Relaxed structures: P63/mmc Zr(10-11) on Fm-3m TiN(100)

4 cells of Zr(10-11) on 8 of TiN(100), with [11-2-3] along [011]; the film is strained by −0.7% and −4.8% in the plane and +2.8% along its normal. The learned potential PET-MAD placed the film on the substrate, for up to three pairs of terminations. DFT then relaxed up to 6 Å on each side of the interface, with the rest of the substrate held and the rest of the film rigid, and the same atoms of each slab alone.

The interface (N48Ti48Zr40), relaxed in r2SCAN+rVV10:
136
Lattice="-5.9858 0 0 -2.9929 -11.9716 0 0 0 38.4" pbc="T T F"
N -5.984 -8.979 7.676
N -2.991 -8.979 7.676
N -5.984 -5.986 7.676
N -2.991 -5.986 7.676
N -5.984 -2.993 7.676
N -2.991 -2.993 7.676
N -5.984 0 7.676
N -2.991 0 7.676
Ti -7.482 -10.478 7.858
Ti -4.489 -10.478 7.858
Ti -7.482 -7.485 7.858
Ti -4.489 -7.485 7.858
Ti -4.489 -4.492 7.858
Ti -1.496 -4.492 7.858
Ti -4.489 -1.499 7.858
Ti -1.496 -1.499 7.858
N -7.482 -10.477 9.839
N -4.49 -10.477 9.839
N -7.482 -7.484 9.839
N -4.49 -7.484 9.839
N -4.49 -4.491 9.839
N -1.497 -4.491 9.839
N -4.49 -1.498 9.839
N -1.497 -1.498 9.839
Ti -5.988 -8.981 9.859
Ti -2.995 -8.981 9.859
Ti -5.988 -5.988 9.859
Ti -2.995 -5.988 9.859
Ti -5.988 -2.995 9.859
Ti -2.995 -2.995 9.859
Ti -2.995 -0.002 9.859
Ti -0.002 -0.002 9.859
Ti -7.485 -10.475 11.939
Ti -4.492 -10.475 11.939
Ti -7.485 -7.482 11.939
Ti -4.492 -7.482 11.939
Ti -4.492 -4.49 11.939
Ti -1.499 -4.49 11.939
Ti -4.492 -1.497 11.939
Ti -1.499 -1.497 11.939
N -5.986 -8.98 11.969
N -2.993 -8.98 11.969
N -5.986 -5.987 11.969
N -2.993 -5.987 11.969
N -5.986 -2.994 11.969
N -2.993 -2.994 11.969
N -2.993 -0.001 11.969
N -0.001 -0.001 11.969
N -7.482 -10.476 14.055
N -4.489 -10.477 14.054
Ti -5.981 -8.98 14.074
Ti -2.989 -8.978 14.074
N -7.478 -7.482 14.055
N -4.485 -7.483 14.055
Ti -5.979 -5.985 14.076
Ti -2.99 -5.985 14.077
N -4.49 -4.49 14.054
N -1.496 -4.49 14.056
Ti -5.987 -2.994 14.079
Ti -3.001 -2.994 14.079
N -4.494 -1.497 14.055
N -1.5 -1.498 14.055
Ti -2.998 -0.003 14.077
Ti -0.002 -0.002 14.074
Ti -7.479 -10.472 16.193
Ti -4.487 -10.479 16.19
N -5.974 -8.977 16.167
N -2.982 -8.978 16.166
Ti -7.468 -7.478 16.193
Ti -4.473 -7.483 16.192
N -5.976 -5.985 16.174
N -2.983 -5.985 16.173
Ti -4.488 -4.49 16.189
Ti -1.496 -4.491 16.193
N -5.994 -2.995 16.176
N -2.998 -2.996 16.173
Ti -4.499 -1.5 16.19
Ti -1.509 -1.501 16.193
N -3 -0.002 16.168
N -0.006 -0.002 16.169
Ti -5.94 -8.979 18.204
Ti -2.945 -8.966 18.205
Ti -5.949 -5.993 18.211
Ti -2.965 -5.976 18.212
Ti -6.008 -3.001 18.211
Ti -3.028 -2.991 18.209
Ti -3.033 -0.005 18.204
Ti -0.028 -0.01 18.209
N -7.473 -10.469 18.314
N -4.481 -10.482 18.298
N -7.433 -7.477 18.314
N -4.44 -7.485 18.326
N -4.485 -4.492 18.339
N -1.493 -4.489 18.315
N -4.536 -1.499 18.34
N -1.541 -1.502 18.31
Zr -4.444 -10.521 20.493
Zr -7.452 -10.436 20.527
Zr -1.481 -4.492 20.543
Zr -1.734 -1.528 20.535
Zr -7.281 -7.457 20.55
Zr -4.273 -7.53 20.563
Zr -4.468 -4.495 20.602
Zr -4.732 -1.456 20.598
Zr -5.689 -6.315 23.075
Zr -6.202 -3.313 23.07
Zr -5.031 -9.279 23.187
Zr -0.896 -0.348 23.166
Zr -2.698 -5.649 23.327
Zr -6.931 -11.676 23.382
Zr -8.027 -8.659 23.369
Zr -3.256 -2.639 23.35
Zr -3.174 -10.57 25.567
Zr -3.922 -7.577 25.567
Zr -4.671 -4.584 25.567
Zr -5.419 -1.591 25.567
Zr -6.2 -9.768 25.883
Zr -6.948 -6.775 25.883
Zr -1.711 -3.782 25.883
Zr -2.459 -0.789 25.883
Zr -7.497 -11.733 28.079
Zr -2.259 -8.74 28.079
Zr -3.008 -5.747 28.079
Zr -3.756 -2.754 28.079
Zr -4.548 -10.919 28.453
Zr -5.296 -7.926 28.453
Zr -6.044 -4.934 28.453
Zr -0.806 -1.941 28.453
Zr -6.646 -9.912 30.52
Zr -7.395 -6.919 30.52
Zr -2.157 -3.927 30.52
Zr -2.905 -0.934 30.52
Zr -3.625 -9.074 30.767
Zr -4.373 -6.081 30.767
Zr -5.121 -3.088 30.767
Zr -5.87 -0.095 30.767

The strained slab of P63/mmc Zr(10-11) alone (Zr40), relaxed in r2SCAN+rVV10:
40
Lattice="-5.9858 0 0 -2.9929 -11.9716 0 0 0 24" pbc="T T F"
Zr -5.551 -11.246 6.937
Zr -6.293 -8.254 6.944
Zr -7.046 -5.265 6.94
Zr -1.795 -2.276 6.939
Zr -8.523 -10.433 7.221
Zr -3.288 -7.433 7.235
Zr -4.034 -4.444 7.218
Zr -4.773 -1.445 7.238
Zr -4.692 -9.437 9.307
Zr -5.436 -6.442 9.307
Zr -6.182 -3.45 9.309
Zr -0.953 -0.457 9.302
Zr -6.973 -11.625 9.66
Zr -7.72 -8.635 9.66
Zr -2.48 -5.638 9.658
Zr -3.225 -2.652 9.659
Zr -3.033 -10.6 11.873
Zr -3.781 -7.607 11.873
Zr -4.53 -4.614 11.873
Zr -5.278 -1.621 11.873
Zr -6.059 -9.798 12.189
Zr -6.807 -6.805 12.189
Zr -1.57 -3.812 12.189
Zr -2.318 -0.819 12.189
Zr -7.356 -11.763 14.384
Zr -8.104 -8.77 14.384
Zr -2.867 -5.777 14.384
Zr -3.615 -2.784 14.384
Zr -4.407 -10.949 14.759
Zr -5.155 -7.957 14.759
Zr -5.903 -4.964 14.759
Zr -0.666 -1.971 14.759
Zr -6.505 -9.942 16.826
Zr -7.254 -6.949 16.826
Zr -2.016 -3.957 16.826
Zr -2.764 -0.964 16.826
Zr -3.484 -9.104 17.073
Zr -4.232 -6.111 17.073
Zr -4.98 -3.118 17.073
Zr -5.729 -0.125 17.073
